Relaxed structures from a DFT study of Zn(N(CH3)2) adsorbed on W(110)

They can include metastable forms and reference structures, such as a clean host or a free molecule. Learned potentials proposed many of the starting structures, and made any amorphous part.

A slab (C2H6NW64Zn), relaxed in rev-vdW-DF2 with the first 32 atoms held:
74
Lattice="10.9878 0 0 -3.6626 10.3594 0 0 0 25" pbc="T T F"
W 0 0 6
W 2.747 0 6
W 5.494 0 6
W 8.241 0 6
W -0.916 2.59 6
W 1.831 2.59 6
W 4.578 2.59 6
W 7.325 2.59 6
W -1.831 5.18 6
W 0.916 5.18 6
W 3.663 5.18 6
W 6.41 5.18 6
W -2.747 7.769 6
W 0 7.769 6
W 2.747 7.769 6
W 5.494 7.769 6
W 0.916 1.295 8.243
W 3.663 1.295 8.243
W 6.41 1.295 8.243
W 9.156 1.295 8.243
W 0 3.885 8.243
W 2.747 3.885 8.243
W 5.494 3.885 8.243
W 8.241 3.885 8.243
W -0.916 6.475 8.243
W 1.831 6.475 8.243
W 4.578 6.475 8.243
W 7.325 6.475 8.243
W -1.831 9.064 8.243
W 0.916 9.064 8.243
W 3.663 9.064 8.243
W 6.41 9.064 8.243
W 5.467 0.019 10.507
W 8.232 0 10.487
W 1.848 2.578 10.497
W 4.58 2.591 10.49
W 7.328 2.59 10.487
W 10.069 2.592 10.488
W -1.818 5.17 10.5
W 0.913 5.182 10.488
W 3.673 5.195 10.462
W 6.417 5.179 10.489
W -2.744 7.762 10.489
W 0.001 7.767 10.487
W 2.744 7.778 10.487
W 5.492 7.771 10.491
W 7.314 10.345 10.462
W -0.916 10.358 10.49
W 0.862 1.216 12.602
W 5.514 3.901 12.648
W 2.804 3.962 12.602
W -1.84 9.04 12.647
W 6.403 1.309 12.652
W 9.132 1.292 12.655
W 0.033 3.861 12.733
W 8.264 3.88 12.663
W -0.903 6.454 12.663
W 1.826 6.499 12.655
W 4.583 6.487 12.651
W 7.328 6.473 12.665
W 0.9 9.066 12.652
W 3.658 9.068 12.664
W 6.4 9.056 12.651
W 3.658 1.298 12.88
Zn 1.754 2.644 14.656
N 3.477 1.427 15.034
H 4.695 3.146 15.346
H -1.4 10.064 15.346
C 3.119 0.218 15.806
H 5.446 1.599 15.837
C 4.497 2.168 15.806
H 0.309 9.872 15.837
H 2.857 0.488 16.846
H 4.154 2.325 16.846

A slab (C2H6NW64Zn), relaxed in rev-vdW-DF2 with the first 32 atoms held:
74
Lattice="10.9878 0 0 -3.6626 10.3594 0 0 0 25" pbc="T T F"
W 0 0 6
W 2.747 0 6
W 5.494 0 6
W 8.241 0 6
W -0.916 2.59 6
W 1.831 2.59 6
W 4.578 2.59 6
W 7.325 2.59 6
W -1.831 5.18 6
W 0.916 5.18 6
W 3.663 5.18 6
W 6.41 5.18 6
W -2.747 7.769 6
W 0 7.769 6
W 2.747 7.769 6
W 5.494 7.769 6
W 0.916 1.295 8.243
W 3.663 1.295 8.243
W 6.41 1.295 8.243
W 9.156 1.295 8.243
W 0 3.885 8.243
W 2.747 3.885 8.243
W 5.494 3.885 8.243
W 8.241 3.885 8.243
W -0.916 6.475 8.243
W 1.831 6.475 8.243
W 4.578 6.475 8.243
W 7.325 6.475 8.243
W -1.831 9.064 8.243
W 0.916 9.064 8.243
W 3.663 9.064 8.243
W 6.41 9.064 8.243
W 0.001 0.001 10.491
W 2.747 0 10.49
W 5.492 -0.001 10.49
W 8.241 0 10.493
W -0.909 2.599 10.471
W 1.836 2.59 10.489
W 4.583 2.586 10.492
W 7.326 2.591 10.491
W -1.833 5.184 10.489
W 0.916 5.18 10.488
W 3.664 5.175 10.489
W 6.41 5.18 10.49
W -0.004 7.769 10.489
W 2.741 7.761 10.472
W 5.494 7.768 10.49
W 8.236 7.773 10.492
W -0.006 3.876 12.645
W 1.836 6.481 12.646
W 0.919 1.288 12.659
W 3.668 1.296 12.662
W 6.412 1.294 12.683
W 9.172 1.318 12.667
W 2.747 3.885 12.658
W 5.495 3.88 12.661
W 8.233 3.886 12.66
W -0.916 6.474 12.658
W 4.586 6.472 12.658
W 7.324 6.48 12.662
W 3.645 9.04 12.662
W -1.836 9.064 12.662
W 0.911 9.071 12.659
W 6.408 9.067 12.684
Zn 4.592 10.354 14.764
N 4.458 10.241 16.596
H 6.396 1.084 16.678
H 6.145 9.001 16.8
C 7.057 0.51 17.344
C 5.359 9.464 17.413
H 2.777 10.119 17.878
H 4.822 8.656 17.951
H 7.46 1.202 18.111
H 5.848 10.094 18.183

A slab (C2H6NW64Zn), relaxed in rev-vdW-DF2 with the first 32 atoms held:
74
Lattice="10.9878 0 0 -3.6626 10.3594 0 0 0 25" pbc="T T F"
W 0 0 6
W 2.747 0 6
W 5.494 0 6
W 8.241 0 6
W -0.916 2.59 6
W 1.831 2.59 6
W 4.578 2.59 6
W 7.325 2.59 6
W -1.831 5.18 6
W 0.916 5.18 6
W 3.663 5.18 6
W 6.41 5.18 6
W -2.747 7.769 6
W 0 7.769 6
W 2.747 7.769 6
W 5.494 7.769 6
W 0.916 1.295 8.243
W 3.663 1.295 8.243
W 6.41 1.295 8.243
W 9.156 1.295 8.243
W 0 3.885 8.243
W 2.747 3.885 8.243
W 5.494 3.885 8.243
W 8.241 3.885 8.243
W -0.916 6.475 8.243
W 1.831 6.475 8.243
W 4.578 6.475 8.243
W 7.325 6.475 8.243
W -1.831 9.064 8.243
W 0.916 9.064 8.243
W 3.663 9.064 8.243
W 6.41 9.064 8.243
W 0.005 0.006 10.484
W 2.755 0 10.487
W -0.918 2.597 10.487
W 1.83 2.587 10.486
W 4.583 2.584 10.488
W 7.326 2.589 10.485
W 0.908 5.181 10.488
W 3.65 5.161 10.461
W 6.405 5.181 10.493
W 9.149 5.186 10.487
W -0.002 7.769 10.483
W 2.746 7.765 10.49
W 5.493 7.77 10.486
W 8.223 7.781 10.499
W 4.597 10.348 10.501
W 1.841 10.355 10.488
W 0.935 1.321 12.631
W 9.158 1.321 12.646
W 2.754 3.893 12.641
W -1.8 9.079 12.647
W 3.675 1.298 12.659
W 6.413 1.284 12.66
W -0.002 3.894 12.657
W 5.501 3.876 12.664
W 8.24 3.889 12.655
W 4.555 6.437 12.668
W -0.927 6.475 12.657
W 1.819 6.479 12.66
W 7.308 6.464 12.666
W 3.649 9.048 12.669
W 0.92 9.064 12.655
W 6.463 9.118 12.805
Zn 5.213 7.7 14.76
N 6.544 9.182 15.045
H 8.779 0.383 15.272
H 8.082 7.749 15.386
H -2.361 9.454 15.431
H 10.484 0.878 15.533
C 9.748 0.063 15.689
C 7.794 8.762 15.698
H 7.686 8.782 16.799
H 5.962 10.278 16.779

A slab (C2H6NW64Zn), relaxed in rev-vdW-DF2 with the first 32 atoms held:
74
Lattice="10.9878 0 0 -3.6626 10.3594 0 0 0 25" pbc="T T F"
W 0 0 6
W 2.747 0 6
W 5.494 0 6
W 8.241 0 6
W -0.916 2.59 6
W 1.831 2.59 6
W 4.578 2.59 6
W 7.325 2.59 6
W -1.831 5.18 6
W 0.916 5.18 6
W 3.663 5.18 6
W 6.41 5.18 6
W -2.747 7.769 6
W 0 7.769 6
W 2.747 7.769 6
W 5.494 7.769 6
W 0.916 1.295 8.243
W 3.663 1.295 8.243
W 6.41 1.295 8.243
W 9.156 1.295 8.243
W 0 3.885 8.243
W 2.747 3.885 8.243
W 5.494 3.885 8.243
W 8.241 3.885 8.243
W -0.916 6.475 8.243
W 1.831 6.475 8.243
W 4.578 6.475 8.243
W 7.325 6.475 8.243
W -1.831 9.064 8.243
W 0.916 9.064 8.243
W 3.663 9.064 8.243
W 6.41 9.064 8.243
W 0 0 10.49
W 2.745 -0.001 10.49
W 5.494 0 10.493
W 8.242 0.001 10.491
W -0.911 2.59 10.489
W 1.836 2.586 10.492
W 4.579 2.592 10.491
W 7.332 2.599 10.472
W -1.831 5.18 10.488
W 0.917 5.176 10.489
W 3.663 5.18 10.49
W 6.408 5.184 10.489
W -0.006 7.761 10.472
W 2.747 7.768 10.49
W 5.489 7.773 10.492
W 8.236 7.769 10.489
W 8.235 3.877 12.645
W -0.91 6.482 12.645
W 0.921 1.295 12.662
W 3.665 1.294 12.683
W 6.426 1.319 12.665
W 9.161 1.288 12.659
W 0 3.885 12.658
W 2.748 3.88 12.662
W 5.486 3.886 12.659
W 1.839 6.473 12.659
W 4.577 6.48 12.662
W 7.325 6.475 12.657
W 0.899 9.041 12.664
W -1.835 9.071 12.659
W 3.66 9.066 12.684
W 6.404 9.064 12.661
Zn 5.494 0.002 14.765
N 1.801 10.334 16.605
H 3.741 1.175 16.738
H 3.516 9.124 16.762
C 4.456 0.65 17.388
C 2.772 9.621 17.401
H 2.288 8.848 18.032
H 0.225 10.294 18.017
H 4.91 1.393 18.074
H 3.311 10.306 18.087

A slab (C2H6NW64Zn), relaxed in rev-vdW-DF2 with the first 32 atoms held:
74
Lattice="10.9878 0 0 -3.6626 10.3594 0 0 0 25" pbc="T T F"
W 0 0 6
W 2.747 0 6
W 5.494 0 6
W 8.241 0 6
W -0.916 2.59 6
W 1.831 2.59 6
W 4.578 2.59 6
W 7.325 2.59 6
W -1.831 5.18 6
W 0.916 5.18 6
W 3.663 5.18 6
W 6.41 5.18 6
W -2.747 7.769 6
W 0 7.769 6
W 2.747 7.769 6
W 5.494 7.769 6
W 0.916 1.295 8.243
W 3.663 1.295 8.243
W 6.41 1.295 8.243
W 9.156 1.295 8.243
W 0 3.885 8.243
W 2.747 3.885 8.243
W 5.494 3.885 8.243
W 8.241 3.885 8.243
W -0.916 6.475 8.243
W 1.831 6.475 8.243
W 4.578 6.475 8.243
W 7.325 6.475 8.243
W -1.831 9.064 8.243
W 0.916 9.064 8.243
W 3.663 9.064 8.243
W 6.41 9.064 8.243
W 0.002 0.001 10.491
W 2.747 0 10.49
W 5.492 -0.001 10.49
W 8.241 0 10.493
W -0.909 2.599 10.472
W 1.836 2.59 10.489
W 4.583 2.586 10.492
W 7.326 2.592 10.491
W -1.833 5.184 10.489
W 0.916 5.18 10.488
W 3.664 5.176 10.489
W 6.41 5.18 10.49
W -0.004 7.769 10.489
W 2.74 7.761 10.472
W 5.494 7.768 10.49
W 8.236 7.773 10.492
W -0.005 3.877 12.645
W 1.837 6.482 12.645
W 0.92 1.288 12.659
W 3.668 1.296 12.662
W 6.412 1.294 12.683
W 9.173 1.319 12.664
W 2.747 3.885 12.657
W 5.495 3.88 12.662
W 8.233 3.887 12.659
W -0.916 6.475 12.657
W 4.586 6.473 12.659
W 7.324 6.48 12.662
W 3.646 9.041 12.664
W -1.836 9.064 12.661
W 0.912 9.071 12.659
W 6.407 9.066 12.684
Zn 4.585 10.356 14.764
N 8.228 0.002 16.605
H 6.513 1.214 16.725
H 6.276 9.147 16.774
C 7.233 0.703 17.38
C 5.543 9.666 17.409
H 6.669 0.008 18.035
H 7.698 1.463 18.041
H 9.756 0.006 18.069
H 5.063 8.913 18.066
